Relaxed structures: Fm-3m Ag(110) on R-3m CuFeO2(01-12)

3 cells of Ag(110) on 1 of CuFeO2(01-12), with [1-10] along [2-1-10]; the film is strained by +4.0% and −2.0% in the plane and −0.1% along its normal. The learned potential PET-MAD placed the film on the substrate, for up to three pairs of terminations. DFT then relaxed up to 6 Å on each side of the interface, with the rest of the substrate held and the rest of the film rigid, and the same atoms of each slab alone.

The interface (Ag24Cu18Fe18O36), relaxed in r2SCAN+rVV10:
96
Lattice="3.0016 0 0 0 11.9999 0 0 0 46.08" pbc="T T F"
O 1.499 4.728 6.757
O 1.498 10.728 6.756
Cu 1.502 2.951 7.318
Fe 3 5.736 7.325
Cu 1.501 8.951 7.317
Fe 3 11.736 7.325
O 1.503 1.114 7.687
O 1.502 7.114 7.687
O 0 5.502 9.235
O 0 11.503 9.236
Fe 1.5 0.735 9.659
Cu 0.003 3.718 9.729
Fe 1.5 6.735 9.659
Cu 0.003 9.719 9.729
O 0.001 1.932 10.194
O 0.001 7.932 10.194
O 1.501 0.239 11.584
O 1.501 6.239 11.584
Fe 0 1.495 12.11
Cu 1.501 4.495 12.11
Fe 0 7.495 12.11
Cu 1.501 10.495 12.11
O 1.501 2.751 12.636
O 1.501 8.751 12.636
O 0 0.99 14.073
O 0 6.99 14.073
Fe 1.501 2.246 14.599
Cu 0 5.246 14.599
Fe 1.501 8.246 14.599
Cu 0 11.246 14.599
O 0 3.502 15.125
O 0 9.502 15.125
O 1.501 1.741 16.561
O 1.501 7.741 16.561
Fe 0 2.997 17.088
Cu 1.501 5.997 17.088
Fe 0 8.997 17.088
Cu 1.501 11.996 17.088
O 1.501 4.252 17.614
O 1.501 10.252 17.614
O 0 2.492 19.05
O 0 8.492 19.05
Cu 0 0.748 19.576
Fe 1.501 3.748 19.576
Cu 0 6.747 19.576
Fe 1.501 9.747 19.576
O 0 5.003 20.102
O 0 11.003 20.102
O 1.501 3.243 21.539
O 1.501 9.243 21.539
Cu 1.501 1.498 22.065
Fe 0 4.498 22.065
Cu 1.501 7.498 22.065
Fe 0 10.498 22.065
O 1.5 5.755 22.588
O 1.499 11.753 22.574
O 3 4.004 24.037
O 2.995 9.981 24.027
Cu 2.999 2.251 24.463
Cu 2.998 8.24 24.523
Fe 1.491 11.228 24.523
Fe 1.496 5.251 24.567
O 2.994 0.517 24.977
O 2.999 6.502 25.043
O 1.494 10.816 26.534
O 1.503 4.811 26.583
Fe 2.96 0.142 26.906
Cu 1.524 9.029 26.887
Fe 2.992 6.144 27.033
Cu 1.5 3.053 27.055
O 1.464 1.28 27.456
O 1.49 7.305 27.497
Ag 0.92 4.426 29.303
Ag 0.953 8.489 29.434
Ag 1.032 0.416 29.524
Ag 2.447 6.407 30.701
Ag 2.464 2.482 30.763
Ag 2.489 10.426 30.783
Ag 0.945 4.452 32.188
Ag 0.948 8.399 32.211
Ag 0.942 0.452 32.254
Ag 2.443 6.423 33.645
Ag 2.439 2.458 33.656
Ag 2.439 10.421 33.665
Ag 0.939 0.434 35.092
Ag 0.939 4.434 35.092
Ag 0.939 8.434 35.092
Ag 2.443 2.433 36.513
Ag 2.443 6.433 36.513
Ag 2.443 10.433 36.513
Ag 0.941 0.433 38.008
Ag 0.941 4.433 38.008
Ag 0.941 8.433 38.008
Ag 2.439 2.433 39.326
Ag 2.439 6.433 39.326
Ag 2.439 10.433 39.326

The strained slab of Fm-3m Ag(110) alone (Ag24), relaxed in r2SCAN+rVV10:
24
Lattice="3.0016 0 0 0 11.9999 0 0 0 23.04" pbc="T T F"
Ag 0.932 0.436 6.564
Ag 0.932 4.436 6.564
Ag 0.932 8.436 6.564
Ag 2.435 2.436 7.882
Ag 2.435 6.436 7.882
Ag 2.435 10.436 7.882
Ag 0.934 0.435 9.376
Ag 0.934 4.435 9.376
Ag 0.934 8.435 9.376
Ag 2.434 2.435 10.795
Ag 2.434 6.435 10.795
Ag 2.434 10.435 10.795
Ag 0.933 0.435 12.243
Ag 0.933 4.435 12.243
Ag 0.933 8.435 12.243
Ag 2.437 2.435 13.664
Ag 2.437 6.435 13.664
Ag 2.437 10.434 13.664
Ag 0.935 0.435 15.159
Ag 0.935 4.434 15.159
Ag 0.935 8.434 15.159
Ag 2.433 2.434 16.476
Ag 2.433 6.435 16.476
Ag 2.433 10.434 16.476
